Relaxed structures from a DFT study of Sn on Ga's site at the threading screw (c-type) dislocation in GaN (P63mc)

They can include metastable forms and reference structures, such as a clean host or a free molecule. Learned potentials proposed many of the starting structures, and made any amorphous part.

The defect in the dipole's cell (Ga335N336Sn, charge -1), relaxed in r2SCAN:
672
Lattice="17.5781 -19.2567 2.5678 20.6375 19.2567 -2.5087 0 0 10.3674" pbc="T T T"
N 15.382 13.305 -1.392
N 16.966 10.539 -1.337
N 23.312 10.568 -1.301
N 24.902 13.325 -1.29
N 20.139 10.555 -1.241
N 18.552 13.315 -1.19
N 21.728 13.325 -1.16
N 20.129 16.084 -0.95
N 23.305 16.09 -0.99
Ga 13.747 8.709 -0.915
Ga 26.524 8.721 -0.885
Ga 15.345 11.46 -0.799
Ga 15.338 5.956 -0.655
Ga 24.908 6 -0.671
Ga 16.938 8.708 -0.681
Ga 23.324 8.732 -0.663
Ga 24.929 11.472 -0.73
Ga 20.132 8.72 -0.595
Ga 18.536 11.463 -0.618
Ga 21.731 11.472 -0.595
Ga 16.938 14.213 -0.577
Ga 18.533 5.967 -0.506
Ga 21.724 5.981 -0.509
Ga 20.133 14.214 -0.461
Ga 23.328 14.219 -0.508
N 4.264 3.245 -0.251
Ga 16.942 3.217 -0.323
Ga 20.129 3.227 -0.275
Ga 23.309 3.245 -0.346
Ga 18.527 16.957 -0.244
Ga 21.716 16.963 -0.226
Ga 12.193 0.464 0.024
Ga 15.371 0.469 -0.005
Ga 18.545 0.472 0.009
Ga 21.704 0.485 0.019
Ga 24.83 0.518 -0.017
N 32.852 3.236 -0.002
N 7.503 3.235 0.059
N 9.267 0.39 0.236
Ga 2.65 2.291 0.231
Ga 23.359 -2.266 0.385
Ga 5.839 2.289 0.353
Ga 34.486 2.272 0.377
N 28.228 -3.16 0.474
Ga 13.818 -2.286 0.483
N 9.055 5.958 0.504
N 31.237 5.958 0.478
Ga 26.541 -2.234 0.608
Ga 31.296 2.256 0.642
N 29.606 3.199 0.635
N 10.62 8.713 0.698
N 29.658 8.722 0.739
Ga 24.969 -5.01 0.787
N 8.95 -3.152 0.778
N 10.74 3.22 0.81
N 7.433 -5.932 0.921
Ga 12.24 -5.03 0.909
Ga 10.633 -2.248 0.94
Ga 9.054 2.388 0.875
Ga 7.399 5.037 0.874
Ga 32.884 5.017 0.855
N 28.07 5.953 0.936
N 12.219 5.952 0.975
N 13.79 8.704 1.041
Ga 10.65 -7.779 1.143
Ga 26.565 -7.772 1.083
N 31.371 -3.158 1.141
N 26.488 8.724 1.071
Ga 28.141 -4.978 1.188
Ga 8.987 7.788 1.152
N 15.393 11.444 1.153
N 24.904 11.492 1.225
N 5.822 -3.169 1.317
N 26.478 3.178 1.338
Ga 29.719 4.996 1.316
N 15.365 5.926 1.302
N 24.894 5.958 1.283
N 16.961 8.69 1.273
N 23.31 8.722 1.29
N 18.556 11.465 1.335
Ga 29.735 -7.775 1.445
Ga 9.065 -4.992 1.365
N 13.793 3.142 1.442
Ga 10.582 5.03 1.393
N 18.543 5.936 1.449
N 21.72 5.95 1.446
N 20.135 8.708 1.358
N 21.728 11.48 1.358
N 16.988 14.227 1.378
N 23.319 14.249 1.446
Ga 7.48 -7.779 1.5
N 34.53 -3.169 1.506
Ga 29.724 -2.196 1.548
Ga 12.162 7.795 1.539
Ga 28.116 7.787 1.548
N 20.149 14.236 1.492
N 16.96 3.17 1.634
N 23.317 3.184 1.613
Ga 13.755 10.546 1.648
Ga 31.324 -5.027 1.677
N 7.17 -0.376 1.664
N 28.228 0.363 1.681
N 20.137 3.182 1.68
Ga 26.526 10.556 1.718
N 18.572 16.995 1.708
N 21.733 17.001 1.728
Ga 5.882 -5.037 1.786
N 4.18 -0.393 1.806
Ga 26.523 5.053 1.824
Ga 15.343 7.789 1.842
Ga 15.376 13.263 1.838
Ga 7.403 -2.257 1.891
N 1.047 -0.411 1.852
N 32.916 -0.383 1.869
N 36.101 -0.414 1.916
N 24.946 0.415 1.941
Ga 28.125 2.308 1.856
Ga 13.747 5.033 1.872
Ga 24.928 7.808 1.852
Ga 16.951 10.53 1.893
Ga 23.335 10.558 1.929
Ga 24.936 13.312 1.938
N 29.518 -0.274 2.017
N 12.245 0.293 1.978
N 15.4 0.397 1.95
N 18.568 0.42 1.963
N 21.748 0.426 1.972
Ga 18.541 7.793 1.999
Ga 21.735 7.804 2.004
Ga 20.141 10.547 1.989
Ga 18.55 13.288 2.04
Ga 32.913 -2.294 2.147
Ga 12.225 2.222 2.057
Ga 16.942 5.045 2.1
Ga 23.33 5.057 2.086
Ga 21.741 13.301 2.069
N 18.634 -16.017 2.249
Ga 4.259 -2.282 2.189
N 2.634 2.352 2.187
Ga 20.137 5.052 2.165
Ga 23.337 16.054 2.237
N 15.429 -16.02 2.302
N 17.004 -2.338 2.279
N 20.193 -2.328 2.262
N 23.399 -2.327 2.342
Ga 8.809 0.344 2.309
Ga 15.372 2.29 2.321
Ga 24.93 2.311 2.287
N 34.462 2.35 2.334
N 5.815 2.38 2.302
Ga 20.145 16.041 2.279
N 13.829 -2.363 2.434
Ga 18.552 2.302 2.4
Ga 21.739 2.309 2.397
N 17.015 -13.286 2.503
N 20.223 -13.28 2.511
N 18.605 -5.074 2.486
N 21.803 -5.065 2.535
N 18.612 -10.548 2.607
N 17.008 -7.815 2.632
N 20.21 -7.808 2.618
N 15.412 -5.084 2.585
N 26.643 -2.357 2.574
Ga 2.619 0.463 2.588
Ga 5.728 0.474 2.585
N 31.249 2.418 2.624
N 13.805 -13.287 2.655
N 23.432 -13.283 2.692
N 15.407 -10.554 2.685
N 21.818 -10.543 2.685
N 25.003 -5.049 2.742
Ga 16.991 -0.454 2.701
Ga 20.163 -0.447 2.703
Ga 23.351 -0.434 2.729
Ga 26.555 -0.436 2.738
Ga 34.514 0.449 2.674
Ga 31.383 0.539 2.659
Ga 37.68 0.455 2.663
Ga 17.038 -16.97 2.8
N 13.81 -7.822 2.797
N 23.411 -7.799 2.757
Ga 13.838 -0.461 2.754
N 8.968 2.271 2.829
N 7.426 5.063 2.827
N 32.853 5.071 2.812
N 12.201 -10.545 2.912
N 25.018 -10.544 2.919
N 12.229 -5.096 2.862
N 10.679 -2.424 2.899
N 26.603 -7.788 3.04
Ga 18.605 -3.203 2.979
Ga 21.793 -3.19 3.016
Ga 4.213 3.215 2.975
Ga 15.429 -14.225 3.126
Ga 18.618 -14.218 3.06
Ga 21.802 -14.216 3.147
N 10.609 -7.779 3.1
Ga 15.436 -3.214 3.068
Ga 10.716 -0.538 3.109
N 9.033 7.772 3.109
Ga 17.02 -11.471 3.239
Ga 20.206 -11.463 3.241
Ga 17.022 -5.964 3.205
Ga 20.202 -5.952 3.184
N 28.207 -5.045 3.151
Ga 25.002 -3.159 3.195
Ga 32.874 3.184 3.236
Ga 15.429 -8.725 3.344
Ga 18.612 -8.713 3.258
Ga 21.797 -8.704 3.325
Ga 23.387 -5.938 3.313
N 9.012 -4.997 3.325
Ga 7.383 3.183 3.271
N 29.63 5.017 3.282
Ga 13.831 -11.475 3.39
Ga 23.388 -11.461 3.404
N 29.787 -7.789 3.403
Ga 13.849 -5.982 3.385
Ga 12.299 -3.246 3.365
N 10.627 4.975 3.355
Ga 24.976 -8.702 3.54
N 7.436 -7.761 3.458
N 29.946 -2.439 3.499
N 12.202 7.758 3.497
N 28.067 7.788 3.505
Ga 12.238 -8.716 3.572
Ga 26.56 -5.935 3.608
N 31.423 -5.08 3.625
N 13.792 10.531 3.604
Ga 10.651 -11.482 3.684
Ga 10.655 -5.943 3.728
N 5.852 -4.985 3.744
Ga 28.21 -3.21 3.725
Ga 8.981 5.933 3.728
Ga 31.285 5.926 3.705
N 26.491 10.558 3.674
N 7.437 -2.174 3.849
N 27.934 2.242 3.787
N 13.79 4.989 3.829
N 26.45 5.043 3.775
N 15.374 7.767 3.797
N 24.891 7.805 3.805
N 16.975 10.528 3.846
N 15.408 13.279 3.79
Ga 9.064 -8.707 3.904
Ga 28.151 -8.701 3.871
Ga 29.594 3.192 3.914
Ga 10.572 8.709 3.925
N 20.144 10.55 3.942
N 23.316 10.562 3.882
N 24.905 13.323 3.893
Ga 29.754 -5.955 4.034
Ga 9.083 -3.172 3.982
N 12.237 2.178 4.002
Ga 10.564 3.142 4.002
N 23.294 5.037 4.038
N 18.551 7.779 3.952
N 21.722 7.795 3.956
Ga 29.702 8.706 3.965
N 18.564 13.306 3.994
N 21.735 13.32 4.023
Ga 7.482 -5.939 4.149
N 33.019 -2.265 4.089
N 4.269 -2.234 4.144
Ga 29.714 -0.636 4.146
N 16.958 5.015 4.054
N 20.129 5.028 4.117
N 24.852 2.269 4.236
Ga 12.151 5.939 4.202
Ga 28.101 5.959 4.164
N 20.151 16.076 4.233
N 23.314 16.087 4.193
N 15.371 2.248 4.274
N 21.705 2.274 4.349
Ga 13.748 8.705 4.269
Ga 26.522 8.719 4.299
Ga 31.415 -3.292 4.389
N 18.541 2.266 4.353
Ga 15.355 11.444 4.385
Ga 5.906 -3.182 4.542
N 2.67 0.504 4.539
N 5.864 0.537 4.516
Ga 15.338 5.954 4.529
Ga 24.913 5.985 4.51
Ga 16.941 8.702 4.503
Ga 23.327 8.726 4.519
Ga 24.93 11.47 4.454
N 26.301 -0.565 4.647
N 31.344 0.4 4.601
N 34.548 0.496 4.612
N 37.711 0.497 4.612
Ga 26.493 3.239 4.58
Ga 20.134 8.716 4.589
Ga 18.541 11.457 4.566
Ga 21.735 11.468 4.588
Ga 16.952 14.204 4.608
Ga 34.544 -3.227 4.746
N 13.766 -0.512 4.71
N 16.955 -0.494 4.654
N 20.123 -0.489 4.654
N 23.261 -0.491 4.671
Ga 13.735 3.204 4.664
Ga 18.534 5.965 4.678
Ga 21.726 5.976 4.675
Ga 20.141 14.209 4.722
Ga 23.332 14.217 4.675
N 17.024 -16.915 4.755
Ga 23.31 3.236 4.844
N 18.582 -3.233 4.933
Ga 7.515 -0.406 4.902
N 4.262 3.244 4.932
Ga 16.941 3.216 4.861
Ga 20.128 3.226 4.909
Ga 18.556 16.955 4.935
N 18.614 -14.173 5.013
N 15.382 -3.238 5.024
N 21.784 -3.23 4.971
Ga 4.276 -0.451 5.039
Ga 27.91 0.398 5.049
Ga 21.729 16.962 4.957
N 15.414 -14.179 5.08
N 21.809 -14.164 5.1
N 20.201 -5.968 5.138
Ga 1.083 -0.461 5.079
Ga 32.942 -0.492 5.057
Ga 36.121 -0.468 5.137
N 10.466 -0.408 5.088
N 17.009 -11.443 5.192
N 20.211 -11.437 5.194
N 18.606 -8.706 5.211
N 16.997 -5.973 5.159
N 25 -3.234 5.155
Ga 12.193 0.463 5.207
Ga 15.37 0.468 5.178
Ga 18.544 0.47 5.19
Ga 21.703 0.479 5.197
Ga 24.843 0.488 5.182
N 7.502 3.234 5.242
N 32.798 3.183 5.196
N 13.806 -11.449 5.344
N 15.402 -8.711 5.297
N 21.811 -8.705 5.279
N 13.791 -5.971 5.341
N 23.409 -5.969 5.269
N 12.163 -3.213 5.329
N 23.414 -11.445 5.358
N 9.268 0.39 5.418
Ga 2.647 2.29 5.414
Ga 15.427 -16.061 5.53
Ga 18.614 -16.049 5.477
N 12.197 -8.712 5.529
N 25.016 -8.712 5.496
Ga 16.994 -2.287 5.508
Ga 20.178 -2.282 5.489
Ga 5.838 2.288 5.536
N 10.607 -11.476 5.641
N 26.623 -5.948 5.566
Ga 23.367 -2.267 5.563
Ga 34.465 2.259 5.562
Ga 17.017 -13.304 5.732
Ga 20.2 -13.294 5.74
N 10.591 -5.944 5.688
Ga 18.601 -5.039 5.715
N 28.284 -3.148 5.688
Ga 13.818 -2.287 5.667
N 31.222 5.946 5.663
N 9.053 5.955 5.687
Ga 18.608 -10.546 5.837
N 28.199 -8.721 5.828
Ga 20.2 -7.789 5.848
Ga 15.419 -5.044 5.815
Ga 21.788 -5.031 5.763
Ga 26.56 -2.251 5.806
Ga 31.204 2.175 5.849
Ga 13.833 -13.311 5.883
Ga 23.382 -13.297 5.918
Ga 15.423 -10.554 5.916
Ga 21.794 -10.541 5.914
N 9.021 -8.709 5.86
Ga 17.014 -7.796 5.862
N 29.542 3.174 5.86
N 10.618 8.709 5.881
N 29.658 8.724 5.922
Ga 13.829 -7.801 6.027
Ga 23.386 -7.785 5.986
N 29.803 -5.951 5.992
Ga 24.971 -5.021 5.969
N 8.951 -3.153 5.961
N 10.739 3.22 5.994
Ga 32.862 4.99 6.03
Ga 12.235 -10.559 6.139
Ga 24.98 -10.546 6.145
N 7.435 -5.933 6.105
Ga 12.241 -5.031 6.093
Ga 10.634 -2.248 6.124
Ga 9.053 2.388 6.058
Ga 7.397 5.036 6.057
N 28.06 5.965 6.119
N 12.218 5.951 6.158
N 13.789 8.703 6.225
Ga 10.649 -7.781 6.327
Ga 26.568 -7.772 6.264
N 31.484 -3.228 6.32
Ga 8.985 7.785 6.335
N 26.485 8.731 6.255
N 15.393 11.438 6.339
Ga 28.162 -4.984 6.369
N 24.902 11.495 6.409
Ga 9.066 -4.992 6.548
N 5.826 -3.17 6.5
N 26.411 3.258 6.531
Ga 29.697 4.987 6.5
N 15.363 5.926 6.485
N 24.87 5.988 6.463
N 16.96 8.69 6.457
N 20.131 8.712 6.542
N 23.302 8.734 6.472
N 18.553 11.467 6.52
N 21.724 11.485 6.541
Ga 29.74 -7.782 6.631
N 13.79 3.142 6.625
Ga 10.581 5.03 6.577
N 18.538 5.939 6.632
N 21.71 5.958 6.629
N 16.98 14.227 6.564
N 23.316 14.251 6.63
Ga 7.481 -7.78 6.684
N 34.572 -3.185 6.701
Ga 29.895 -2.215 6.717
Ga 12.16 7.794 6.722
Ga 28.115 7.795 6.732
N 20.144 14.238 6.676
N 7.174 -0.377 6.847
N 16.953 3.171 6.817
N 23.284 3.2 6.797
Ga 13.752 10.545 6.831
Ga 31.359 -5.058 6.868
N 27.69 0.486 6.878
N 20.123 3.187 6.864
Ga 26.525 10.561 6.902
N 18.558 16.995 6.891
N 21.727 17.001 6.913
Ga 5.884 -5.038 6.97
N 1.08 -0.414 7.032
N 4.192 -0.394 6.989
N 33.168 -0.384 7.003
Ga 26.497 5.093 7.003
Ga 15.342 7.789 7.025
Ga 24.918 7.826 7.035
Ga 15.372 13.256 7.024
Ga 7.406 -2.258 7.074
N 30.274 -0.406 7.148
N 36.19 -0.418 7.092
N 15.391 0.398 7.134
N 18.544 0.422 7.145
N 24.779 0.418 7.132
Ga 27.986 2.27 7.053
Ga 13.745 5.033 7.055
Ga 16.95 10.529 7.077
Ga 23.331 10.565 7.113
Ga 24.934 13.315 7.122
N 12.241 0.293 7.162
N 21.684 0.43 7.151
Ga 12.223 2.222 7.24
Ga 18.539 7.795 7.183
Ga 21.731 7.81 7.187
Ga 20.138 10.551 7.173
Ga 18.545 13.292 7.223
Ga 32.962 -2.276 7.318
Ga 16.939 5.046 7.284
Ga 20.132 5.056 7.348
Ga 23.32 5.068 7.268
Ga 21.737 13.304 7.253
N 18.629 -16.019 7.432
Ga 4.265 -2.283 7.372
N 20.176 -2.331 7.446
Ga 24.897 2.314 7.446
N 2.643 2.354 7.37
Ga 23.333 16.055 7.421
N 15.414 -16.028 7.486
N 16.996 -2.339 7.463
N 23.36 -2.334 7.523
Ga 8.812 0.345 7.491
Ga 15.367 2.291 7.504
N 5.819 2.381 7.486
N 34.5 2.358 7.525
Ga 20.136 16.042 7.462
N 13.826 -2.363 7.618
Ga 18.542 2.303 7.582
Ga 21.72 2.311 7.577
N 17.009 -13.29 7.686
N 20.22 -13.283 7.694
N 18.598 -5.078 7.669
N 21.791 -5.074 7.718
N 13.789 -13.304 7.839
N 18.609 -10.551 7.791
N 17.004 -7.819 7.815
N 20.205 -7.813 7.802
N 15.409 -5.086 7.769
N 26.571 -2.347 7.778
Ga 2.638 0.464 7.773
Ga 5.735 0.474 7.769
Ga 37.732 0.459 7.849
N 31.308 2.414 7.816
N 23.43 -13.287 7.875
N 15.401 -10.56 7.869
N 21.815 -10.548 7.869
N 23.404 -7.808 7.941
N 24.984 -5.066 7.924
Ga 13.832 -0.461 7.939
Ga 16.977 -0.455 7.886
Ga 20.128 -0.449 7.888
Ga 23.26 -0.441 7.912
Ga 26.403 -0.403 7.895
Ga 31.716 0.538 7.857
Ga 34.649 0.459 7.869
Ga 17.031 -16.972 7.981
N 13.808 -7.824 7.98
N 12.228 -5.096 8.045
N 8.97 2.271 8.013
N 7.427 5.064 8.011
N 32.866 5.097 7.984
N 12.197 -10.55 8.096
N 25.014 -10.552 8.101
N 10.677 -2.424 8.084
Ga 18.614 -14.22 8.242
N 26.591 -7.809 8.22
Ga 18.594 -3.208 8.163
Ga 21.769 -3.201 8.198
Ga 4.218 3.217 8.159
Ga 15.422 -14.231 8.307
Ga 21.8 -14.218 8.33
N 10.609 -7.779 8.284
N 28.168 -5.096 8.322
Ga 15.431 -3.216 8.252
Ga 10.716 -0.539 8.294
N 9.032 7.773 8.293
Ga 17.016 -11.475 8.422
Ga 20.203 -11.466 8.425
Ga 18.608 -8.717 8.442
Ga 17.017 -5.968 8.389
Ga 20.194 -5.958 8.368
Ga 24.95 -3.177 8.367
Ga 32.915 3.22 8.405
Ga 15.425 -8.729 8.527
Ga 21.791 -8.709 8.509
Ga 23.372 -5.949 8.497
N 9.012 -4.997 8.509
Ga 12.297 -3.247 8.55
Ga 7.385 3.184 8.456
N 10.627 4.976 8.539
N 29.641 5.025 8.459
Ga 13.824 -11.485 8.572
Ga 23.384 -11.466 8.587
N 7.436 -7.76 8.641
N 29.782 -7.795 8.588
Ga 13.847 -5.984 8.569
N 29.843 -2.619 8.641
Ga 24.967 -8.714 8.724
N 12.202 7.759 8.681
N 28.07 7.791 8.69
Ga 12.236 -8.72 8.756
Ga 26.531 -5.964 8.79
N 31.42 -5.101 8.818
N 13.787 10.537 8.787
Ga 10.647 -11.49 8.866
Ga 10.654 -5.944 8.912
N 5.851 -4.984 8.928
Ga 28.099 -3.266 8.867
Ga 8.981 5.933 8.912
Ga 31.295 5.934 8.884
N 26.49 10.561 8.858
N 7.435 -2.174 9.033
N 27.942 2.32 9.015
Ga 29.658 3.19 9.045
N 13.791 4.99 9.013
N 26.447 5.076 8.961
N 15.372 7.77 8.981
N 24.888 7.816 8.989
Ga 9.065 -8.707 9.087
Ga 28.146 -8.707 9.054
Sn 29.698 -0.593 9.101
N 18.548 7.783 9.136
N 21.72 7.8 9.14
Ga 10.572 8.71 9.109
Ga 29.704 8.709 9.149
Ga 29.736 -5.957 9.213
Ga 9.082 -3.172 9.166
N 12.238 2.178 9.186
Ga 10.565 3.143 9.187
N 16.958 5.016 9.238
N 23.294 5.047 9.223
Ga 7.481 -5.938 9.332
N 32.97 -2.259 9.274
N 4.266 -2.234 9.328
N 20.129 5.031 9.302
Ga 28.113 5.96 9.347
N 24.855 2.29 9.408
Ga 12.152 5.94 9.386
N 15.372 2.248 9.458
N 18.542 2.266 9.537
N 21.707 2.276 9.533
Ga 31.372 -3.31 9.569
Ga 5.904 -3.181 9.726
N 2.67 0.504 9.725
N 5.863 0.538 9.701
N 16.957 -0.493 9.84
N 20.127 -0.486 9.842
N 34.551 0.489 9.823
N 37.711 0.497 9.802
Ga 13.736 3.205 9.848
Ga 26.47 3.292 9.753
N 17.042 -16.91 9.939
Ga 34.52 -3.222 9.915
N 13.767 -0.511 9.894
N 23.268 -0.486 9.867
N 26.356 -0.473 9.874
N 31.41 0.497 9.86
N 18.582 -3.232 10.117
Ga 7.515 -0.406 10.087
Ga 27.873 0.625 10.1
N 18.619 -14.168 10.197
N 15.382 -3.237 10.208
N 21.781 -3.229 10.155
Ga 4.275 -0.451 10.225
N 15.424 -14.167 10.262
N 21.812 -14.163 10.284
N 16.997 -5.971 10.343
N 20.201 -5.967 10.322
N 24.991 -3.218 10.329
Ga 1.084 -0.462 10.267
Ga 32.946 -0.496 10.281
Ga 36.127 -0.475 10.332
N 10.465 -0.408 10.273
N 17.012 -11.438 10.375
N 20.213 -11.435 10.378
N 18.607 -8.704 10.395
N 13.81 -11.439 10.526
N 23.414 -11.445 10.542
N 15.404 -8.707 10.48
N 21.812 -8.703 10.463
N 13.791 -5.97 10.525
N 23.408 -5.964 10.454
N 12.162 -3.212 10.513
Ga 15.454 -16.044 10.713
Ga 18.627 -16.043 10.661
N 12.198 -8.709 10.712
N 25.013 -8.713 10.681
Ga 16.994 -2.286 10.692
Ga 20.177 -2.281 10.674
N 10.609 -11.47 10.824
N 26.61 -5.951 10.752
Ga 17.025 -13.297 10.916
Ga 20.204 -13.291 10.924
N 10.59 -5.942 10.871
Ga 18.601 -5.038 10.9
Ga 21.787 -5.03 10.949
Ga 18.611 -10.543 11.022
N 9.021 -8.706 11.044
N 28.195 -8.72 11.012
Ga 17.015 -7.794 11.046
Ga 20.201 -7.788 11.033
Ga 15.419 -5.043 10.999
Ga 13.844 -13.297 11.064
Ga 23.383 -13.296 11.103
Ga 15.426 -10.548 11.099
Ga 21.795 -10.539 11.099
Ga 13.83 -7.799 11.21
Ga 23.387 -7.782 11.171
N 29.782 -5.942 11.173
Ga 12.238 -10.554 11.322
Ga 24.98 -10.546 11.33
